Relaxed structures from a DFT study of interstitial Na at the triple Shockley stacking fault (5,3) on (0001) in SiC (P63mc); 4H polytype

They can include metastable forms, forms that only their symmetry keeps from distorting, and reference structures, such as a clean host or a free molecule. Many lattices were held, and may come from another functional. Learned potentials proposed many of the starting structures, and made any amorphous part.

A periodic cell with the fault and a point defect at one site (144 C, 1 Na and 144 Si atoms, charge +1), relaxed in r2SCAN:
289
Lattice="9.2277 -5.3276 0 0 10.6552 0 -1.538 -0.8879 30.1988" pbc="T T T"
Si 7.693 -2.663 0.018
Si 6.165 0 0.025
Si 1.532 2.68 0.025
Si 4.618 2.68 0.025
Si 7.684 2.664 0.018
Si -0.001 5.33 0.018
Si 3.075 5.336 0.017
Si 6.151 5.33 0.018
Si 9.212 5.328 0.025
Si 1.528 7.983 0.025
Si 4.622 7.983 0.025
Si 3.075 0.003 0.243
C 4.614 -2.662 1.915
C 7.69 -2.661 1.907
C -0.002 0.003 1.915
C 6.153 0.003 1.916
C 1.537 2.668 1.916
C 4.615 2.668 1.915
C 7.689 2.666 1.907
C 0 5.331 1.907
C 3.076 5.331 1.907
C 6.152 5.331 1.907
C 1.538 7.993 1.915
C 3.075 0.003 2.03
Si 6.155 -3.551 2.543
Si 7.693 -0.886 2.543
Si -0.002 1.78 2.546
Si 6.154 1.78 2.546
Si 1.538 4.447 2.543
Si 4.614 4.446 2.543
Si 7.686 4.441 2.543
Si -0.003 7.104 2.543
Si 3.076 7.104 2.546
Si 1.512 -0.9 2.578
Si 4.639 -0.9 2.578
Si 3.076 1.809 2.579
C 6.154 -3.549 4.423
C 1.53 -0.889 4.443
C 4.62 -0.889 4.444
C 7.691 -0.887 4.423
C 0 1.779 4.425
C 3.076 1.787 4.444
C 6.152 1.779 4.425
C 1.538 4.444 4.423
C 4.613 4.444 4.423
C 7.688 4.441 4.423
C -0.002 7.105 4.423
C 3.076 7.106 4.425
Si 7.69 -4.438 5.061
Si 3.075 -1.777 5.069
Si 6.159 -1.777 5.069
Si 1.534 0.892 5.069
Si 4.617 0.893 5.069
Si 7.69 0.889 5.061
Si 0.001 3.555 5.061
Si 3.076 3.563 5.069
Si 6.15 3.555 5.061
Si 1.537 6.219 5.061
Si 4.615 6.219 5.061
Si -0.008 8.878 5.069
C 7.688 -4.438 6.947
C 7.688 0.889 6.947
C -0.001 3.554 6.947
C 6.149 3.554 6.947
C 1.535 6.219 6.947
C 4.613 6.219 6.947
C 3.074 -1.774 6.951
C 6.153 -1.775 6.952
C 1.536 0.891 6.951
C 4.613 0.891 6.952
C 3.074 3.558 6.952
C -0.005 8.88 6.952
Si 6.151 -3.551 7.577
Si 1.535 -0.886 7.577
Si 4.613 -0.886 7.577
Si 7.689 -0.886 7.577
Si -0.003 1.779 7.576
Si 3.074 1.78 7.577
Si 6.151 1.779 7.576
Si 1.536 4.444 7.577
Si 4.613 4.443 7.577
Si 7.686 4.442 7.577
Si -0.003 7.105 7.577
Si 3.074 7.105 7.576
C 6.15 -3.551 9.457
C 1.535 -0.886 9.458
C 4.612 -0.886 9.457
C 7.688 -0.886 9.457
C -0.002 1.778 9.457
C 3.074 1.778 9.458
C 6.15 1.778 9.457
C 1.535 4.442 9.457
C 4.612 4.442 9.457
C 7.687 4.441 9.457
C -0.002 7.105 9.457
C 3.074 7.105 9.457
Si 4.612 -2.662 10.084
Si 7.688 -2.662 10.084
Si -0.003 0.002 10.084
Si 3.074 0.002 10.084
Si 6.15 0.002 10.084
Si 1.535 2.666 10.084
Si 4.612 2.666 10.084
Si 7.688 2.666 10.084
Si -0.002 5.329 10.085
Si 3.074 5.329 10.085
Si 6.15 5.329 10.085
Si 1.536 7.993 10.084
C 4.612 -2.662 11.968
C 7.688 -2.662 11.968
C -0.002 0.002 11.968
C 3.074 0.002 11.968
C 6.15 0.002 11.967
C 1.536 2.666 11.968
C 4.612 2.666 11.968
C 7.687 2.665 11.968
C -0.002 5.329 11.968
C 3.074 5.329 11.968
C 6.149 5.329 11.968
C 1.536 7.993 11.968
Si 7.687 -4.438 12.593
Si 3.074 -1.774 12.592
Si 6.15 -1.774 12.592
Si 1.535 0.89 12.592
Si 4.612 0.89 12.592
Si 7.687 0.889 12.593
Si -0.002 3.553 12.593
Si 3.074 3.554 12.592
Si 6.15 3.553 12.593
Si 1.536 6.217 12.593
Si 4.612 6.217 12.593
Si -0.002 8.881 12.592
C 7.687 -4.438 14.478
C 3.073 -1.774 14.478
C 6.149 -1.774 14.478
C 1.536 0.889 14.478
C 4.611 0.889 14.478
C 7.687 0.889 14.478
C -0.002 3.553 14.478
C 3.074 3.553 14.478
C 6.149 3.553 14.478
C 1.536 6.217 14.478
C 4.611 6.217 14.478
C -0.002 8.881 14.478
Si 6.149 -3.55 15.1
Si 1.535 -0.886 15.1
Si 4.611 -0.886 15.1
Si 7.687 -0.887 15.1
Si -0.002 1.777 15.1
Si 3.073 1.777 15.1
Si 6.149 1.777 15.1
Si 1.535 4.441 15.1
Si 4.611 4.441 15.1
Si 7.687 4.441 15.1
Si -0.002 7.105 15.1
Si 3.073 7.105 15.1
C 6.149 -3.55 16.987
C 1.536 -0.886 16.988
C 4.611 -0.886 16.987
C 7.687 -0.886 16.987
C -0.002 1.777 16.987
C 3.073 1.777 16.987
C 6.15 1.777 16.986
C 1.536 4.441 16.986
C 4.611 4.441 16.987
C 7.688 4.441 16.987
C -0.002 7.106 16.987
C 3.073 7.106 16.987
Si 4.611 -2.662 17.612
Si 7.688 -2.663 17.611
Si -0.002 0.001 17.613
Si 3.073 0.002 17.613
Si 6.149 0.002 17.611
Si 1.536 2.665 17.612
Si 4.611 2.665 17.611
Si 7.687 2.665 17.612
Si -0.002 5.33 17.611
Si 3.073 5.33 17.611
Si 6.15 5.329 17.611
Si 1.535 7.994 17.613
C 4.61 -2.662 19.506
C 7.687 -2.663 19.505
C -0.002 0.001 19.508
C 3.072 0.001 19.508
C 6.148 0.002 19.505
C 1.535 2.665 19.506
C 4.61 2.665 19.505
C 7.687 2.666 19.506
C -0.003 5.33 19.504
C 3.072 5.33 19.505
C 6.149 5.329 19.505
C 1.535 7.994 19.508
Si 6.148 -3.55 20.12
Si 1.535 -0.886 20.128
Si 4.61 -0.886 20.123
Si 7.686 -0.886 20.118
Si -0.003 1.777 20.123
Si 3.072 1.778 20.123
Si 6.149 1.778 20.12
Si 1.534 4.441 20.12
Si 4.61 4.441 20.118
Si 7.687 4.441 20.123
Si -0.003 7.105 20.123
Si 3.072 7.105 20.123
C 6.147 -3.55 22.01
C 1.534 -0.886 22.023
C 4.611 -0.886 22.015
C 7.686 -0.886 22.006
C -0.005 1.778 22.015
C 3.072 1.778 22.015
C 6.148 1.778 22.01
C 1.534 4.441 22.01
C 4.61 4.442 22.006
C 7.685 4.442 22.015
C -0.004 7.105 22.015
C 3.072 7.105 22.015
Si 7.683 -4.436 22.631
Si 3.074 -1.775 22.636
Si 6.152 -1.774 22.625
Si 1.534 0.893 22.636
Si 4.613 0.892 22.631
Si 7.685 0.886 22.626
Si -0.007 3.556 22.626
Si 3.074 3.557 22.626
Si 6.144 3.554 22.626
Si 1.534 6.214 22.631
Si 4.611 6.214 22.626
Si -0.006 8.88 22.635
C 7.682 -4.435 24.522
C 3.08 -1.778 24.535
C 6.158 -1.773 24.517
C 1.535 0.899 24.535
C 4.615 0.892 24.521
C 7.683 0.882 24.517
C -0.008 3.562 24.517
C 3.078 3.561 24.517
C 6.14 3.554 24.517
C 1.535 6.213 24.521
C 4.615 6.21 24.517
C -0.01 8.878 24.535
Si 4.635 -2.676 25.119
Si -0.013 0.008 25.145
Si 3.083 0.008 25.145
Si 1.535 2.694 25.119
Si 7.663 2.652 25.119
Si 1.535 7.983 25.144
Si 7.692 -2.661 25.151
Si 6.147 -0.002 25.151
Si 4.606 2.666 25.151
Si -0.005 5.334 25.151
Si 3.076 5.334 25.15
Si 6.151 5.325 25.151
C 4.711 -2.718 27.016
C -0.021 0.014 27.038
C 3.093 0.014 27.037
C 7.59 2.609 27.016
C 1.536 2.78 27.016
C 1.536 7.972 27.037
C 7.708 -2.66 27.053
C 6.141 -0.015 27.053
C 4.592 2.667 27.053
C -0.012 5.347 27.053
C 3.085 5.347 27.053
C 6.159 5.312 27.053
Si 3.252 -1.875 27.603
Si 1.536 1.094 27.604
Si -0.179 8.78 27.603
Si 7.683 -4.434 27.687
Si 6.189 -1.777 27.688
Si 4.616 0.893 27.687
Si 7.665 0.859 27.688
Si 6.111 3.55 27.688
Si -0.018 3.59 27.688
Si 3.09 3.59 27.688
Si 1.536 6.213 27.686
Si 4.635 6.186 27.688
Na 1.537 -0.886 28.335
C 7.691 -4.439 29.577
C 3.103 -1.789 29.597
C 6.158 -1.777 29.573
C 1.536 0.923 29.597
C 4.61 0.889 29.577
C 7.682 0.886 29.573
C -0.001 3.563 29.573
C 3.075 3.563 29.573
C 6.143 3.55 29.573
C 1.537 6.222 29.577
C 4.62 6.214 29.573
C -0.029 8.866 29.597

A periodic cell with the fault and a point defect at one site (144 C, 1 Na and 144 Si atoms, charge +1), relaxed in r2SCAN:
289
Lattice="9.2277 -5.3276 0 0 10.6552 0 -1.538 -0.8879 30.1988" pbc="T T T"
Si 7.689 -2.661 0.002
Si 6.183 -0.004 0.002
Si 9.218 0.03 0.002
Si 7.672 2.642 0.003
Si 4.617 2.666 0.002
Si 6.124 5.324 0.003
Si 3.088 5.357 0.002
Si 1.539 7.991 0.002
Si 4.634 7.969 0.002
Na 1.541 0.89 0.925
C 4.62 -2.667 1.895
C 7.673 -2.652 1.898
C -0.053 -0.03 1.911
C 3.133 -0.03 1.912
C 6.16 0 1.895
C 1.54 2.729 1.911
C 4.635 2.676 1.899
C 7.687 2.66 1.896
C 0 5.335 1.895
C 3.08 5.335 1.895
C 6.147 5.328 1.896
C 1.54 7.971 1.898
Si 6.148 -3.555 2.532
Si 4.645 -0.904 2.548
Si 7.693 -0.879 2.532
Si 6.16 1.773 2.532
Si 4.615 4.449 2.532
Si 7.663 4.424 2.547
Si 1.54 4.475 2.548
Si -0.005 7.102 2.532
Si 3.085 7.102 2.532
Si 1.54 -0.953 2.577
Si -0.055 1.81 2.577
Si 3.135 1.81 2.578
C 6.154 -3.552 4.414
C 1.54 -0.892 4.433
C 4.624 -0.891 4.424
C 7.694 -0.886 4.414
C -0.003 1.78 4.433
C 3.083 1.78 4.433
C 6.154 1.775 4.414
C 4.614 4.442 4.414
C 7.684 4.436 4.424
C 1.54 4.45 4.424
C 0 7.106 4.414
C 3.08 7.106 4.414
Si 7.683 -4.444 5.063
Si 3.087 -1.78 5.063
Si 6.16 -1.778 5.059
Si 1.54 0.889 5.058
Si 4.625 0.884 5.063
Si 7.692 0.889 5.055
Si 6.148 3.55 5.059
Si 0.002 3.563 5.063
Si 3.078 3.563 5.063
Si 1.54 6.223 5.059
Si 4.616 6.217 5.055
Si -0.007 8.876 5.063
C 7.69 -4.441 6.944
C 3.079 -1.776 6.945
C 6.156 -1.777 6.943
C 1.539 0.889 6.94
C 4.616 0.887 6.944
C 7.691 0.888 6.941
C 0.002 3.554 6.944
C 3.076 3.555 6.944
C 6.15 3.55 6.943
C 1.539 6.22 6.943
C 4.615 6.216 6.941
C -0.001 8.879 6.944
Si 6.153 -3.552 7.574
Si 1.539 -0.888 7.572
Si 4.618 -0.889 7.574
Si 7.691 -0.887 7.574
Si 0 1.777 7.572
Si 3.078 1.777 7.572
Si 6.153 1.776 7.574
Si 1.539 4.443 7.574
Si 4.615 4.441 7.574
Si 7.688 4.439 7.574
Si 0 7.104 7.574
Si 3.078 7.104 7.574
C 6.152 -3.552 9.453
C 1.539 -0.888 9.452
C 4.615 -0.888 9.453
C 7.691 -0.888 9.453
C 0.001 1.776 9.452
C 3.077 1.776 9.452
C 6.153 1.775 9.453
C 1.539 4.44 9.453
C 4.614 4.44 9.453
C 7.69 4.439 9.453
C 0 7.103 9.453
C 3.077 7.103 9.453
Si 4.615 -2.664 10.083
Si 7.69 -2.664 10.083
Si 0.001 0 10.082
Si 3.077 0 10.082
Si 6.153 0 10.083
Si 1.539 2.664 10.082
Si 4.615 2.664 10.083
Si 7.69 2.664 10.083
Si 0.001 5.328 10.083
Si 3.077 5.328 10.083
Si 6.152 5.328 10.083
Si 1.539 7.991 10.082
C 4.614 -2.664 11.965
C 7.69 -2.664 11.964
C 0.001 0 11.964
C 3.077 0 11.964
C 6.152 0 11.965
C 1.539 2.664 11.964
C 4.614 2.664 11.964
C 7.69 2.664 11.965
C 0 5.328 11.965
C 3.076 5.328 11.965
C 6.152 5.328 11.965
C 1.538 7.991 11.964
Si 7.69 -4.44 12.592
Si 3.076 -1.776 12.592
Si 6.152 -1.776 12.592
Si 1.538 0.888 12.591
Si 4.614 0.888 12.592
Si 7.69 0.888 12.592
Si 0.001 3.551 12.592
Si 3.076 3.552 12.592
Si 6.152 3.552 12.592
Si 1.538 6.215 12.592
Si 4.614 6.216 12.592
Si 0 8.879 12.592
C 7.69 -4.44 14.476
C 3.076 -1.776 14.476
C 6.152 -1.776 14.476
C 1.538 0.888 14.476
C 4.614 0.888 14.476
C 7.69 0.888 14.476
C 0 3.552 14.476
C 3.076 3.552 14.476
C 6.152 3.552 14.476
C 1.538 6.216 14.476
C 4.614 6.216 14.476
C 0 8.88 14.476
Si 6.152 -3.552 15.101
Si 1.538 -0.888 15.101
Si 4.614 -0.888 15.101
Si 7.69 -0.888 15.101
Si 0 1.776 15.101
Si 3.076 1.776 15.101
Si 6.152 1.776 15.101
Si 1.538 4.44 15.101
Si 4.614 4.44 15.101
Si 7.69 4.44 15.101
Si 0 7.104 15.101
Si 3.076 7.104 15.101
C 6.152 -3.551 16.986
C 1.538 -0.887 16.986
C 4.614 -0.888 16.986
C 7.69 -0.888 16.986
C 0 1.776 16.986
C 3.076 1.776 16.986
C 6.152 1.776 16.986
C 1.538 4.44 16.986
C 4.614 4.44 16.986
C 7.69 4.44 16.986
C 0 7.104 16.986
C 3.076 7.104 16.986
Si 4.614 -2.664 17.614
Si 7.69 -2.664 17.614
Si 0 0 17.614
Si 3.075 0 17.614
Si 6.151 0 17.614
Si 1.538 2.664 17.614
Si 4.613 2.664 17.614
Si 7.69 2.664 17.614
Si 0 5.328 17.614
Si 3.075 5.328 17.613
Si 6.152 5.328 17.614
Si 1.538 7.992 17.614
C 4.613 -2.664 19.506
C 7.689 -2.664 19.507
C -0.001 0 19.507
C 3.075 0 19.507
C 6.151 0 19.506
C 1.537 2.664 19.507
C 4.613 2.664 19.506
C 7.689 2.664 19.507
C -0.001 5.328 19.506
C 3.075 5.328 19.506
C 6.151 5.328 19.507
C 1.537 7.992 19.507
Si 6.151 -3.552 20.126
Si 1.537 -0.888 20.127
Si 4.613 -0.888 20.125
Si 7.689 -0.888 20.125
Si -0.001 1.776 20.127
Si 3.075 1.776 20.126
Si 6.15 1.776 20.125
Si 1.537 4.44 20.125
Si 4.613 4.44 20.125
Si 7.689 4.44 20.126
Si -0.001 7.104 20.126
Si 3.075 7.104 20.125
C 6.151 -3.552 22.016
C 1.537 -0.888 22.017
C 4.613 -0.888 22.014
C 7.689 -0.887 22.014
C -0.001 1.776 22.017
C 3.074 1.776 22.016
C 6.15 1.776 22.014
C 1.536 4.44 22.014
C 4.612 4.439 22.014
C 7.688 4.44 22.017
C -0.001 7.104 22.016
C 3.075 7.104 22.014
Si 7.688 -4.44 22.636
Si 3.075 -1.776 22.635
Si 6.151 -1.775 22.633
Si 1.537 0.888 22.636
Si 4.612 0.887 22.633
Si 7.688 0.889 22.634
Si -0.001 3.553 22.635
Si 3.074 3.552 22.633
Si 6.15 3.551 22.635
Si 1.538 6.216 22.633
Si 4.613 6.215 22.633
Si -0.001 8.88 22.636
C 7.689 -4.439 24.529
C 3.077 -1.777 24.527
C 6.153 -1.775 24.525
C 1.537 0.888 24.529
C 4.613 0.886 24.525
C 7.687 0.89 24.525
C -0.001 3.555 24.527
C 3.073 3.553 24.525
C 6.149 3.551 24.527
C 1.539 6.217 24.525
C 4.613 6.214 24.525
C -0.001 8.88 24.529
Si 4.619 -2.667 25.144
Si 7.689 -2.662 25.148
Si 3.076 0 25.148
Si 1.537 2.665 25.148
Si 4.607 2.661 25.144
Si 7.688 2.664 25.148
Si -0.001 5.335 25.144
Si 6.15 5.327 25.148
Si 1.538 7.992 25.148
Si -0.001 0.001 25.152
Si 6.151 0.001 25.151
Si 3.075 5.328 25.151
C 4.63 -2.672 27.039
C 7.694 -2.66 27.049
C 3.077 -0.004 27.049
C 1.535 2.668 27.049
C 4.599 2.656 27.039
C 7.686 2.666 27.049
C 0 5.346 27.039
C 6.151 5.324 27.049
C 1.543 7.994 27.049
C 0.001 0.001 27.053
C 6.152 0.001 27.052
C 3.076 5.329 27.052
Si 3.098 -1.787 27.635
Si 6.131 3.541 27.636
Si 0 3.577 27.636
Si 7.689 -4.438 27.664
Si 6.158 -1.774 27.669
Si 1.54 0.89 27.664
Si 4.612 0.884 27.669
Si 7.687 0.894 27.669
Si 3.071 3.553 27.669
Si 1.542 6.221 27.669
Si 4.617 6.211 27.669
Si 0.001 8.879 27.663
C 3.155 -1.82 29.525
C 6.075 3.508 29.525
C 0.001 3.643 29.525
C 7.689 -4.437 29.564
C 6.169 -1.775 29.564
C 1.542 0.891 29.563
C 4.607 0.876 29.564
C 7.684 0.904 29.564
C 3.061 3.553 29.564
C 1.547 6.231 29.564
C 4.624 6.203 29.564
C 0.002 8.878 29.563
Si 1.684 -0.97 30.118
Si 0.001 1.943 30.119
Si 7.547 4.358 30.119

A periodic cell with the fault and a point defect at one site (144 C, 1 Na and 144 Si atoms, charge +1), relaxed in r2SCAN:
289
Lattice="9.2277 -5.3276 0 0 10.6552 0 -1.538 -0.8879 30.1988" pbc="T T T"
Si 4.614 -2.665 0.011
Si 7.69 -2.665 0.011
Si 0 -0.002 0.011
Si 3.076 -0.002 0.011
Si 6.152 -0.002 0.011
Si 1.538 2.662 0.011
Si 4.614 2.662 0.011
Si 7.69 2.662 0.011
Si 0 5.326 0.011
Si 3.076 5.326 0.011
Si 6.152 5.326 0.011
Si 1.538 7.99 0.011
C 4.614 -2.665 1.9
C 7.69 -2.665 1.9
C 0.001 -0.001 1.9
C 3.077 -0.001 1.899
C 6.152 -0.001 1.9
C 1.539 2.663 1.899
C 4.615 2.663 1.899
C 7.69 2.663 1.9
C 0.001 5.326 1.9
C 3.077 5.326 1.9
C 6.152 5.326 1.9
C 1.539 7.99 1.9
Si 6.152 -3.553 2.523
Si 1.539 -0.889 2.523
Si 4.614 -0.889 2.523
Si 7.69 -0.889 2.523
Si 0.001 1.775 2.523
Si 3.077 1.775 2.523
Si 6.152 1.775 2.523
Si 1.539 4.438 2.523
Si 4.614 4.438 2.523
Si 7.69 4.438 2.523
Si 0.001 7.102 2.523
Si 3.077 7.102 2.523
C 6.152 -3.553 4.407
C 1.538 -0.889 4.407
C 4.614 -0.889 4.407
C 7.69 -0.889 4.407
C 0 1.775 4.407
C 3.076 1.775 4.407
C 6.152 1.775 4.407
C 1.538 4.438 4.407
C 4.614 4.438 4.407
C 7.69 4.438 4.407
C 0 7.102 4.407
C 3.076 7.102 4.407
Si 7.69 -4.441 5.036
Si 3.076 -1.777 5.036
Si 6.152 -1.777 5.036
Si 1.538 0.886 5.035
Si 4.614 0.886 5.035
Si 7.69 0.887 5.036
Si 0 3.55 5.036
Si 3.076 3.55 5.035
Si 6.152 3.55 5.036
Si 1.538 6.214 5.036
Si 4.614 6.214 5.036
Si 0 8.878 5.036
C 7.69 -4.441 6.928
C 3.076 -1.777 6.928
C 6.152 -1.777 6.928
C 1.538 0.886 6.927
C 4.614 0.886 6.928
C 7.69 0.886 6.928
C 0 3.55 6.928
C 3.076 3.55 6.928
C 6.152 3.55 6.928
C 1.538 6.214 6.928
C 4.614 6.214 6.928
C 0 8.878 6.928
Si 6.152 -3.553 7.548
Si 1.538 -0.889 7.546
Si 4.614 -0.889 7.548
Si 7.69 -0.889 7.547
Si 0.001 1.774 7.547
Si 3.076 1.774 7.546
Si 6.152 1.774 7.547
Si 1.538 4.438 7.548
Si 4.614 4.438 7.547
Si 7.69 4.438 7.548
Si 0 7.102 7.548
Si 3.076 7.102 7.547
C 6.153 -3.553 9.437
C 1.538 -0.888 9.435
C 4.615 -0.889 9.437
C 7.691 -0.889 9.437
C 0.001 1.774 9.435
C 3.076 1.774 9.435
C 6.152 1.774 9.437
C 1.539 4.439 9.437
C 4.614 4.438 9.437
C 7.69 4.438 9.438
C 0.001 7.103 9.437
C 3.077 7.103 9.437
Si 4.615 -2.665 10.057
Si 7.692 -2.666 10.055
Si 0.001 -0.001 10.056
Si 3.076 -0.001 10.056
Si 6.153 -0.001 10.057
Si 1.539 2.663 10.056
Si 4.613 2.662 10.054
Si 7.69 2.662 10.057
Si 0.001 5.327 10.057
Si 3.077 5.327 10.057
Si 6.152 5.326 10.057
Si 1.539 7.992 10.054
C 4.617 -2.665 11.95
C 7.695 -2.666 11.946
C 0.002 0 11.949
C 3.077 0 11.949
C 6.154 -0.001 11.95
C 1.539 2.663 11.949
C 4.612 2.661 11.945
C 7.69 2.663 11.95
C 0.002 5.329 11.95
C 3.077 5.329 11.95
C 6.152 5.326 11.95
C 1.539 7.995 11.946
Si 7.691 -4.441 12.565
Si 3.078 -1.776 12.565
Si 6.159 -1.78 12.562
Si 1.539 0.888 12.569
Si 4.615 0.887 12.565
Si 7.691 0.888 12.57
Si 6.147 3.548 12.562
Si 0.002 3.552 12.565
Si 3.076 3.552 12.565
Si 1.54 6.222 12.562
Si 4.615 6.215 12.57
Si 0.001 8.88 12.565
C 7.691 -4.444 14.462
C 3.082 -1.774 14.462
C 6.168 -1.785 14.453
C 1.54 0.888 14.465
C 4.616 0.883 14.462
C 7.691 0.888 14.466
C 6.139 3.543 14.453
C 0.005 3.554 14.462
C 3.074 3.555 14.462
C 1.54 6.233 14.453
C 4.616 6.216 14.466
C -0.002 8.881 14.462
Si 6.156 -3.557 15.084
Si 1.54 -0.89 15.079
Si 4.636 -0.9 15.052
Si 7.697 -0.888 15.084
Si 0.001 1.776 15.079
Si 3.079 1.777 15.079
Si 6.151 1.771 15.084
Si 4.61 4.44 15.084
Si 7.671 4.427 15.052
Si 1.54 4.464 15.052
Si -0.002 7.108 15.084
Si 3.081 7.108 15.084
C 4.693 -0.933 16.941
C 7.613 4.394 16.941
C 1.539 4.53 16.941
C 6.162 -3.565 16.98
C 1.539 -0.891 16.979
C 7.707 -0.889 16.98
C -0.001 1.777 16.979
C 3.08 1.777 16.979
C 6.144 1.762 16.98
C 4.599 4.439 16.98
C -0.006 7.118 16.98
C 3.085 7.118 16.98
Si -0.143 -0.084 17.534
Si 3.221 -0.083 17.535
Si 1.539 2.83 17.535
Si 4.634 -2.688 17.617
Si 7.689 -2.663 17.616
Si 6.183 -0.005 17.617
Si 7.672 2.64 17.617
Si 4.617 2.665 17.617
Si 6.123 5.323 17.617
Si -0.01 5.356 17.617
Si 3.088 5.356 17.617
Si 1.539 7.989 17.616
Na 1.538 0.887 18.54
C 4.619 -2.669 19.51
C 7.672 -2.653 19.513
C -0.055 -0.032 19.526
C 3.132 -0.032 19.526
C 6.159 -0.002 19.51
C 1.539 2.727 19.526
C 4.633 2.674 19.513
C 7.686 2.658 19.51
C -0.001 5.333 19.51
C 3.079 5.333 19.51
C 6.146 5.326 19.51
C 1.539 7.969 19.513
Si 6.146 -3.557 20.147
Si 7.691 -0.881 20.147
Si 6.158 1.771 20.147
Si 4.613 4.447 20.147
Si -0.007 7.1 20.147
Si 3.084 7.1 20.147
Si 1.538 -0.955 20.192
Si 4.644 -0.906 20.162
Si -0.057 1.808 20.192
Si 3.133 1.808 20.192
Si 7.661 4.422 20.162
Si 1.538 4.473 20.162
C 6.152 -3.555 22.029
C 1.538 -0.895 22.049
C 4.622 -0.894 22.039
C 7.691 -0.888 22.029
C -0.005 1.778 22.049
C 3.081 1.778 22.049
C 6.151 1.773 22.029
C 1.538 4.448 22.039
C 4.612 4.44 22.029
C 7.681 4.434 22.039
C -0.002 7.104 22.029
C 3.077 7.103 22.029
Si 7.681 -4.446 22.673
Si 3.084 -1.782 22.673
Si 6.157 -1.78 22.669
Si 1.538 0.887 22.669
Si 4.622 0.882 22.673
Si 7.689 0.887 22.665
Si 6.146 3.547 22.669
Si 0 3.561 22.673
Si 3.076 3.561 22.673
Si 1.538 6.221 22.669
Si 4.614 6.214 22.665
Si -0.009 8.873 22.673
C 7.688 -4.442 24.548
C 3.077 -1.778 24.548
C 6.154 -1.779 24.547
C 1.538 0.887 24.545
C 4.615 0.886 24.548
C 7.689 0.887 24.545
C 6.148 3.549 24.547
C 0 3.552 24.548
C 3.075 3.552 24.548
C 1.538 6.218 24.547
C 4.613 6.214 24.545
C -0.002 8.877 24.548
Si 4.616 -2.666 25.183
Si 7.69 -2.665 25.184
Si -0.001 -0.002 25.183
Si 3.077 -0.002 25.183
Si 6.154 -0.003 25.183
Si 1.538 2.664 25.183
Si 4.613 2.662 25.184
Si 7.687 2.662 25.184
Si 0 5.329 25.183
Si 3.075 5.329 25.183
Si 6.15 5.325 25.184
Si 1.538 7.991 25.184
C 4.614 -2.665 27.069
C 7.69 -2.665 27.069
C 0 -0.001 27.068
C 3.076 -0.001 27.068
C 6.152 -0.002 27.069
C 1.538 2.662 27.068
C 4.613 2.662 27.069
C 7.689 2.662 27.069
C 0 5.327 27.069
C 3.076 5.327 27.069
C 6.151 5.326 27.069
C 1.538 7.991 27.069
Si 7.69 -4.441 27.696
Si 3.076 -1.777 27.696
Si 6.152 -1.778 27.697
Si 1.538 0.887 27.696
Si 4.614 0.886 27.696
Si 7.69 0.887 27.697
Si 0 3.551 27.696
Si 3.076 3.551 27.696
Si 6.151 3.55 27.697
Si 1.538 6.215 27.697
Si 4.614 6.214 27.697
Si 0 8.878 27.696
C 7.69 -4.441 29.577
C 3.076 -1.777 29.577
C 6.152 -1.777 29.577
C 1.538 0.886 29.577
C 4.614 0.886 29.577
C 7.69 0.886 29.577
C 0 3.55 29.577
C 3.076 3.55 29.577
C 6.152 3.55 29.577
C 1.538 6.214 29.577
C 4.614 6.214 29.577
C 0 8.878 29.577
